Relaxed crystal structures

Sc5SiSe5 (C2/m), relaxed in r2SCAN+rVV10:
{"group": "C2/m", "cell": {"a": 12.154, "b": 5.421, "c": 7.653, "beta": 108.43}, "sites": [["Sc", "2a", 0, 0, 0], ["Sc", "4i", 0.3387, 0, 0.6706], ["Sc", "4i", 0.3406, 0, 0.1697], ["Si", "2b", 0, 0.5, 0], ["Se", "2d", 0, 0.5, 0.5], ["Se", "4i", 0.1694, 0, 0.3347], ["Se", "4i", 0.1689, 0, 0.8347]]}

Sc2Se2S (Fddd), relaxed in r2SCAN+rVV10:
{"group": "Fddd", "origin": 1, "cell": {"a": 10.389, "b": 7.717, "c": 22.791}, "sites": [["Sc", "16g", 0, 0, 0.0814], ["Sc", "16g", 0, 0, 0.2513], ["S", "16f", 0, 0.2294, 0], ["Se", "32h", 0.2569, 0.0055, 0.0821]]}

CsSc3S5 (P21/m), relaxed in r2SCAN+rVV10:
{"group": "P2_1/m", "cell": {"a": 10.779, "b": 3.742, "c": 11.016, "beta": 107.42}, "sites": [["Sc", "2e", 0.1135, 0.25, 0.1393], ["Sc", "2e", 0.3704, 0.75, 0.3883], ["Sc", "2e", 0.3786, 0.75, 0.0451], ["S", "2e", 0.129, 0.75, 0.9783], ["S", "2e", 0.3673, 0.25, 0.2131], ["S", "2e", 0.6203, 0.75, 0.4575], ["S", "2e", 0.8834, 0.25, 0.7001], ["S", "2e", 0.6227, 0.75, 0.109], ["Cs", "2e", 0.8365, 0.25, 0.3417]]}

Sc7In3S12 (C2/m), relaxed in r2SCAN+rVV10:
{"group": "C2/m", "cell": {"a": 6.417, "b": 11.118, "c": 13.514, "beta": 99.09}, "sites": [["Sc", "2a", 0, 0, 0], ["Sc", "4i", 0.7395, 0, 0.222], ["Sc", "8j", 0.7411, 0.3328, 0.2223], ["In", "2d", 0, 0.5, 0.5], ["In", "4h", 0, 0.1671, 0.5], ["S", "4i", 0.3622, 0, 0.1143], ["S", "8j", 0.376, 0.3377, 0.1142], ["S", "4i", 0.1102, 0, 0.3327], ["S", "8j", 0.11, 0.3336, 0.3299]]}

Sc2SnS4 (C2/m), relaxed in r2SCAN+rVV10:
{"group": "C2/m", "cell": {"a": 13.517, "b": 3.759, "c": 6.42, "beta": 99.67}, "sites": [["Sc", "4i", 0.2493, 0, 0.7433], ["Sn", "2a", 0, 0, 0], ["S", "4i", 0.1442, 0, 0.3736], ["S", "4i", 0.3597, 0, 0.1164]]}

CaSc4In2S8 (C2/m), relaxed in r2SCAN+rVV10:
{"group": "C2/m", "cell": {"a": 28.727, "b": 3.742, "c": 6.413, "beta": 94.19}, "sites": [["Ca", "2a", 0, 0, 0], ["Sc", "4i", 0.1125, 0, 0.3793], ["Sc", "4i", 0.614, 0, 0.8676], ["In", "4i", 0.2695, 0, 0.7487], ["S", "4i", 0.0643, 0, 0.6956], ["S", "4i", 0.5621, 0, 0.1855], ["S", "4i", 0.1644, 0, 0.0631], ["S", "4i", 0.6626, 0, 0.5499]]}

CaSc4In2S8 (Pm), relaxed in r2SCAN+rVV10:
{"group": "Pm", "cell": {"a": 6.396, "b": 3.742, "c": 14.416, "beta": 98.76}, "sites": [["Ca", "1a", 0, 0, 0], ["S", "1a", 0.3713, 0, 0.1285], ["S", "1a", 0.6285, 0, 0.871], ["S", "1b", 0.8689, 0.5, 0.1243], ["S", "1b", 0.1217, 0.5, 0.8754], ["Sc", "1a", 0.7354, 0, 0.2265], ["Sc", "1a", 0.2633, 0, 0.7735], ["Sc", "1b", 0.2401, 0.5, 0.2282], ["Sc", "1b", 0.7503, 0.5, 0.7711], ["S", "1a", 0.1039, 0, 0.3277], ["S", "1a", 0.8936, 0, 0.6698], ["S", "1b", 0.6088, 0.5, 0.3299], ["S", "1b", 0.3833, 0.5, 0.6727], ["In", "1a", 0.4715, 0, 0.4636], ["In", "1b", 0.011, 0.5, 0.535]]}

Sc7InGa2S12 (P-1), relaxed in r2SCAN+rVV10:
{"group": "P-1", "cell": {"a": 6.379, "b": 6.375, "c": 13.662, "alpha": 94.58, "beta": 94.35, "gamma": 119.99}, "sites": [["Sc", "1a", 0, 0, 0], ["Sc", "2i", 0.7389, 0.7396, 0.2207], ["Sc", "2i", 0.407, 0.074, 0.2205], ["Sc", "2i", 0.0736, 0.409, 0.221], ["In", "1h", 0.5, 0.5, 0.5], ["Ga", "2i", 0.8159, 0.1506, 0.4481], ["S", "2i", 0.3626, 0.3635, 0.1133], ["S", "2i", 0.0375, 0.7125, 0.1132], ["S", "2i", 0.7125, 0.0384, 0.1133], ["S", "2i", 0.1051, 0.1127, 0.3306], ["S", "2i", 0.7734, 0.439, 0.3284], ["S", "2i", 0.4471, 0.7809, 0.3285]]}

Sc7In3S12 (P-1), relaxed in r2SCAN+rVV10:
{"group": "P-1", "cell": {"a": 6.403, "b": 6.398, "c": 13.782, "alpha": 94.58, "beta": 94.35, "gamma": 119.99}, "sites": [["Sc", "1a", 0, 0, 0], ["Sc", "2i", 0.7384, 0.7395, 0.2182], ["Sc", "2i", 0.4066, 0.0735, 0.2182], ["Sc", "2i", 0.0725, 0.408, 0.2186], ["In", "1h", 0.5, 0.5, 0.5], ["In", "2i", 0.8201, 0.1561, 0.4627], ["S", "2i", 0.3616, 0.3625, 0.1121], ["S", "2i", 0.0372, 0.713, 0.1122], ["S", "2i", 0.7126, 0.0381, 0.1122], ["S", "2i", 0.1079, 0.1124, 0.3266], ["S", "2i", 0.7719, 0.441, 0.3241], ["S", "2i", 0.4432, 0.7764, 0.3242]]}

Sc7In3S12 (P-1), relaxed in PBEsol:
{"group": "P-1", "cell": {"a": 6.354, "b": 6.353, "c": 13.394, "alpha": 94.54, "beta": 94.53, "gamma": 119.99}, "sites": [["Sc", "1a", 0, 0, 0], ["Sc", "2i", 0.7397, 0.7398, 0.2225], ["Sc", "2i", 0.4086, 0.0743, 0.2227], ["Sc", "2i", 0.0742, 0.4086, 0.2228], ["In", "1h", 0.5, 0.5, 0.5], ["In", "2i", 0.8314, 0.1657, 0.4956], ["S", "2i", 0.3634, 0.3635, 0.114], ["S", "2i", 0.0382, 0.7124, 0.114], ["S", "2i", 0.7124, 0.0383, 0.114], ["S", "2i", 0.1106, 0.111, 0.3341], ["S", "2i", 0.7769, 0.4442, 0.3316], ["S", "2i", 0.4443, 0.7773, 0.3316]]}

Sc3SbS6 (C2/m), relaxed in r2SCAN+rVV10:
{"group": "C2/m", "cell": {"a": 6.417, "b": 11.098, "c": 6.659, "beta": 108.87}, "sites": [["Sc", "2a", 0, 0, 0], ["Sc", "4g", 0, 0.3343, 0], ["Sb", "2d", 0, 0.5, 0.5], ["S", "4i", 0.2612, 0, 0.7683], ["S", "8j", 0.246, 0.1642, 0.2287]]}

K2Sc4SnS8 (C2/m), relaxed in r2SCAN+rVV10:
{"group": "C2/m", "cell": {"a": 27.799, "b": 3.784, "c": 6.507, "beta": 94.01}, "sites": [["Sn", "2a", 0, 0, 0], ["Sc", "4i", 0.1188, 0, 0.3823], ["Sc", "4i", 0.6196, 0, 0.8762], ["K", "4i", 0.2496, 0, 0.7508], ["S", "4i", 0.0689, 0, 0.6999], ["S", "4i", 0.5666, 0, 0.1924], ["S", "4i", 0.1703, 0, 0.0646], ["S", "4i", 0.67, 0, 0.5566]]}

KSc3S5 (P21/m), relaxed in r2SCAN+rVV10:
{"group": "P2_1/m", "cell": {"a": 10.569, "b": 3.723, "c": 10.753, "beta": 105.88}, "sites": [["Sc", "2e", 0.1087, 0.25, 0.1458], ["Sc", "2e", 0.3651, 0.75, 0.3937], ["Sc", "2e", 0.3779, 0.75, 0.046], ["S", "2e", 0.1297, 0.75, 0.981], ["S", "2e", 0.3637, 0.25, 0.217], ["S", "2e", 0.6212, 0.75, 0.448], ["S", "2e", 0.8941, 0.25, 0.69], ["S", "2e", 0.6244, 0.75, 0.1126], ["K", "2e", 0.8194, 0.25, 0.3271]]}

KSc3SnS6 (P21/m), relaxed in r2SCAN+rVV10:
{"group": "P2_1/m", "cell": {"a": 6.482, "b": 3.776, "c": 20.523, "beta": 90.51}, "sites": [["K", "2e", 0.2493, 0.25, 0.4995], ["Sn", "2e", 0.9179, 0.25, 0.1616], ["Sc", "2e", 0.2578, 0.25, 0.0009], ["Sc", "2e", 0.5738, 0.25, 0.3224], ["Sc", "2e", 0.0792, 0.75, 0.3234], ["S", "2e", 0.5919, 0.25, 0.0678], ["S", "2e", 0.0775, 0.75, 0.071], ["S", "2e", 0.2389, 0.25, 0.2546], ["S", "2e", 0.7449, 0.75, 0.252], ["S", "2e", 0.9087, 0.25, 0.3923], ["S", "2e", 0.416, 0.75, 0.3917]]}

Sc7In3S12 (Cm), relaxed in r2SCAN+rVV10:
{"group": "Cm", "cell": {"a": 25.383, "b": 3.684, "c": 10.688, "beta": 93.57}, "sites": [["Sc", "2a", 0, 0, 0], ["Sc", "2a", 0.5899, 0, 0.2204], ["Sc", "2a", 0.4117, 0, 0.7787], ["Sc", "2a", 0.1908, 0, 0.4251], ["Sc", "2a", 0.8099, 0, 0.5783], ["Sc", "2a", 0.2694, 0, 0.8656], ["Sc", "2a", 0.732, 0, 0.1368], ["S", "2a", 0.2418, 0, 0.6356], ["S", "2a", 0.7581, 0, 0.3679], ["S", "2a", 0.1622, 0, 0.1849], ["S", "2a", 0.8388, 0, 0.8177], ["S", "2a", 0.431, 0, 0.0197], ["S", "2a", 0.5696, 0, 0.9826], ["S", "2a", 0.0228, 0, 0.2449], ["S", "2a", 0.9784, 0, 0.7587], ["S", "2a", 0.6231, 0, 0.4535], ["S", "2a", 0.3767, 0, 0.5484], ["S", "2a", 0.2971, 0, 0.0981], ["S", "2a", 0.7041, 0, 0.9052], ["In", "2a", 0.8861, 0, 0.2103], ["In", "2a", 0.1151, 0, 0.7923], ["In", "2a", 0.5035, 0, 0.4921]]}

Sc7In3S12 (C2/c), relaxed in r2SCAN+rVV10:
{"group": "C2/c", "cell": {"a": 11.074, "b": 6.394, "c": 27.141, "beta": 89.91}, "sites": [["Sc", "4a", 0, 0, 0], ["Sc", "8f", -0.0003, 0.6657, 0.1096], ["Sc", "8f", 0.3324, 0.667, 0.1097], ["Sc", "8f", 0.6668, 0.667, 0.1095], ["In", "4e", 0, 0.332, 0.25], ["In", "8f", 0.3321, 0.332, 0.2332], ["S", "8f", -0.0003, 0.3247, 0.0563], ["S", "8f", 0.3374, 0.3376, 0.0563], ["S", "8f", 0.6622, 0.3374, 0.0563], ["S", "8f", -0.0019, 0.0009, 0.1642], ["S", "8f", 0.3335, 0.001, 0.1627], ["S", "8f", 0.666, -0.0021, 0.1627]]}

Sc7In3S12 (P21/m), relaxed in r2SCAN+rVV10:
{"group": "P2_1/m", "cell": {"a": 6.386, "b": 11.092, "c": 13.939, "beta": 98.95}, "sites": [["Sc", "2e", 0.7524, 0.25, -0.0005], ["Sc", "2e", 0.4914, 0.25, 0.2163], ["Sc", "2e", 0.9875, 0.75, 0.2159], ["Sc", "4f", 0.4934, 0.5825, 0.2163], ["Sc", "4f", 0.9883, 0.0832, 0.2157], ["In", "2e", 0.2278, 0.25, 0.4616], ["In", "4f", 0.2317, 0.5829, 0.4614], ["S", "2e", 0.114, 0.25, 0.1104], ["S", "2e", 0.6114, 0.75, 0.1116], ["S", "4f", 0.1281, 0.5874, 0.1109], ["S", "4f", 0.6222, 0.0878, 0.1109], ["S", "2e", 0.8606, 0.25, 0.3216], ["S", "2e", 0.3578, 0.75, 0.3243], ["S", "4f", 0.8603, 0.5832, 0.3196], ["S", "4f", 0.3574, 0.0835, 0.322]]}
